Relaxed structures: Cmcm NiB(110) on P63/mmc MnTe(0001)

5 cells of NiB(110) on 4 of MnTe(0001), with [1-10] along [2-1-10]; the film is strained by +4.6% and −3.7% in the plane and −0.3% along its normal. The learned potential PET-MAD placed the film on the substrate, for up to three pairs of terminations. DFT then relaxed up to 6 Å on each side of the interface, with the rest of the substrate held and the rest of the film rigid, and the same atoms of each slab alone.

The interface (40 B, 28 Mn, 40 Ni and 28 Te atoms), relaxed in r2SCAN+rVV10:
136
Lattice="-2.0563 3.5617 0 -12.3379 -7.1233 0 0 0 48" pbc="T T F"
Te -10.568 -6.098 6.936
Te -4.399 -2.536 6.936
Mn -10.694 -3.793 8.483
Mn -4.526 -0.231 8.483
Mn -12.123 -6.995 8.933
Mn -5.954 -3.433 8.933
Te -8.201 -4.733 10.139
Te -2.032 -1.171 10.139
Te -12.343 -4.749 10.661
Te -6.174 -1.188 10.661
Mn -10.188 -3.497 12.078
Mn -4.019 0.064 12.078
Mn -6.263 -3.613 12.209
Mn -0.094 -0.051 12.209
Te -10.282 -5.936 13.883
Te -8.225 -2.374 13.883
Te -4.113 -2.374 13.883
Te -2.056 1.187 13.883
Mn -10.282 -3.562 15.525
Mn -6.169 -3.562 15.525
Mn -4.113 0 15.525
Mn 0 0 15.525
Te -12.338 -4.749 17.168
Te -8.225 -4.749 17.168
Te -6.169 -1.187 17.168
Te -2.056 -1.187 17.168
Mn -10.282 -3.562 18.811
Mn -6.169 -3.562 18.811
Mn -4.113 0 18.811
Mn 0 0 18.811
Te -10.282 -5.936 20.454
Te -8.225 -2.374 20.454
Te -4.113 -2.374 20.454
Te -2.056 1.187 20.454
Mn -10.282 -3.562 22.097
Mn -6.169 -3.562 22.097
Mn -4.113 0 22.097
Mn 0 0 22.097
Te -12.338 -4.749 23.74
Te -8.225 -4.749 23.74
Te -6.169 -1.187 23.74
Te -2.056 -1.187 23.74
Mn -10.335 -3.582 25.416
Mn -8.175 0.027 25.404
Mn -4.124 -0.008 25.502
Mn -0.045 -0.002 25.507
Te -10.321 -5.942 26.897
Te -4.125 -2.377 26.968
Te -8.287 -2.43 27.129
Te -2.095 1.146 27.551
Mn -8.102 -0.002 28.613
Mn -14.097 -3.414 28.87
Te -11.169 -4.191 29.697
Mn -8.8 -2.774 29.797
Te -5.585 -1.017 29.788
Mn -2.49 0.863 30.322
Ni -12.156 -2.376 31.364
Ni -9.621 -0.882 31.44
Ni -7.165 0.49 31.354
Ni -2.325 3.379 31.465
Ni -4.726 2.007 31.573
B -8.622 -2.672 32.044
B -1.229 1.63 32.025
B -11.152 -4.06 32.077
B -6.177 -1.193 32.102
B -3.739 0.194 32.109
B -10.371 -2.485 32.408
B -7.909 -1.09 32.427
B -2.972 1.762 32.425
B -12.9 -3.923 32.452
B -5.444 0.389 32.515
Ni -11.839 -5.673 33.229
Ni -9.383 -4.272 33.204
Ni -6.872 -2.822 33.23
Ni -4.462 -1.429 33.277
Ni -1.975 0.051 33.304
Ni -9.178 -1.739 34.034
Ni -11.647 -3.165 34.054
Ni -6.708 -0.326 34.085
Ni -4.221 1.125 34.101
Ni -1.789 2.539 34.06
B -10.59 -4.991 34.8
B -8.128 -3.568 34.784
B -5.662 -2.15 34.828
B -3.191 -0.712 34.828
B -0.715 0.719 34.813
B -12.314 -4.845 35.178
B -9.846 -3.434 35.169
B -7.387 -2.016 35.182
B -4.915 -0.582 35.201
B -2.442 0.854 35.205
Ni -13.319 -3.106 35.966
Ni -10.85 -1.683 35.958
Ni -8.396 -0.269 35.968
Ni -5.92 1.162 35.978
Ni -3.45 2.605 35.982
Ni -11.075 -4.16 36.758
Ni -8.607 -2.736 36.758
Ni -6.14 -1.311 36.758
Ni -3.672 0.114 36.758
Ni -1.205 1.538 36.758
B -12.068 -2.422 37.516
B -9.601 -0.997 37.516
B -7.133 0.428 37.516
B -4.665 1.852 37.516
B -2.198 3.277 37.516
B -11.747 -5.83 37.894
B -9.279 -4.405 37.894
B -6.812 -2.981 37.894
B -4.344 -1.556 37.894
B -1.877 -0.131 37.894
Ni -12.761 -4.078 38.625
Ni -10.293 -2.653 38.625
Ni -7.826 -1.229 38.625
Ni -5.358 0.196 38.625
Ni -2.891 1.621 38.625
Ni -10.471 -5.191 39.414
Ni -8.003 -3.767 39.414
Ni -5.536 -2.342 39.414
Ni -3.068 -0.917 39.414
Ni -0.6 0.507 39.414
B -11.557 -3.307 40.331
B -9.089 -1.882 40.331
B -6.622 -0.457 40.331
B -4.154 0.967 40.331
B -1.687 2.392 40.331
B -13.289 -3.157 40.641
B -10.822 -1.733 40.641
B -8.354 -0.308 40.641
B -5.886 1.117 40.641
B -3.419 2.541 40.641
Ni -12.244 -4.966 41.045
Ni -9.777 -3.542 41.045
Ni -7.309 -2.117 41.045
Ni -4.842 -0.692 41.045
Ni -2.374 0.732 41.045

The strained slab of Cmcm NiB(110) alone (40 B and 40 Ni atoms), relaxed in r2SCAN+rVV10:
80
Lattice="-2.0563 3.5617 0 -12.3379 -7.1233 0 0 0 22.4" pbc="T T F"
Ni -12.123 -2.35 6.494
Ni -9.656 -0.926 6.494
Ni -7.188 0.499 6.494
Ni -4.72 1.924 6.494
Ni -2.253 3.348 6.494
B -11.085 -4.149 6.903
B -8.617 -2.724 6.903
B -6.15 -1.299 6.903
B -3.682 0.126 6.903
B -1.215 1.55 6.903
B -12.794 -4.038 7.128
B -10.326 -2.614 7.128
B -7.859 -1.189 7.128
B -5.391 0.236 7.128
B -2.923 1.66 7.128
Ni -11.85 -5.672 8.101
Ni -9.383 -4.247 8.101
Ni -6.915 -2.823 8.101
Ni -4.448 -1.398 8.101
Ni -1.98 0.027 8.101
Ni -11.629 -3.206 8.927
Ni -9.161 -1.782 8.927
Ni -6.694 -0.357 8.927
Ni -4.226 1.068 8.927
Ni -1.759 2.492 8.927
B -10.585 -5.015 9.645
B -8.117 -3.591 9.645
B -5.649 -2.166 9.645
B -3.182 -0.741 9.645
B -0.714 0.683 9.645
B -12.313 -4.872 10.021
B -9.845 -3.448 10.021
B -7.378 -2.023 10.021
B -4.91 -0.598 10.021
B -2.442 0.826 10.021
Ni -13.32 -3.123 10.817
Ni -10.853 -1.698 10.817
Ni -8.385 -0.273 10.817
Ni -5.918 1.151 10.817
Ni -3.45 2.576 10.817
Ni -11.073 -4.178 11.591
Ni -8.605 -2.753 11.591
Ni -6.138 -1.328 11.591
Ni -3.67 0.096 11.591
Ni -1.202 1.521 11.591
B -12.066 -2.439 12.349
B -9.598 -1.014 12.349
B -7.131 0.411 12.349
B -4.663 1.835 12.349
B -2.196 3.26 12.349
B -11.745 -5.847 12.727
B -9.277 -4.423 12.727
B -6.809 -2.998 12.727
B -4.342 -1.573 12.727
B -1.874 -0.148 12.727
Ni -12.759 -4.095 13.458
Ni -10.291 -2.67 13.458
Ni -7.824 -1.246 13.458
Ni -5.356 0.179 13.458
Ni -2.889 1.604 13.458
Ni -10.469 -5.208 14.247
Ni -8.001 -3.784 14.247
Ni -5.533 -2.359 14.247
Ni -3.066 -0.934 14.247
Ni -0.598 0.49 14.247
B -11.555 -3.324 15.164
B -9.087 -1.899 15.164
B -6.62 -0.475 15.164
B -4.152 0.95 15.164
B -1.684 2.375 15.164
B -13.287 -3.174 15.474
B -10.819 -1.75 15.474
B -8.352 -0.325 15.474
B -5.884 1.1 15.474
B -3.416 2.524 15.474
Ni -12.242 -4.983 15.878
Ni -9.775 -3.559 15.878
Ni -7.307 -2.134 15.878
Ni -4.84 -0.709 15.878
Ni -2.372 0.715 15.878
